Relaxed crystal structures

PaBO4 (I41/amd), relaxed in r2SCAN:
{"group": "I4_1/amd", "origin": 2, "cell": {"a": 6.741, "c": 5.782}, "sites": [["Pa", "4a", 0, 0.75, 0.125], ["B", "4b", 0, 0.25, 0.375], ["O", "16h", 0, 0.0763, 0.2167]]}
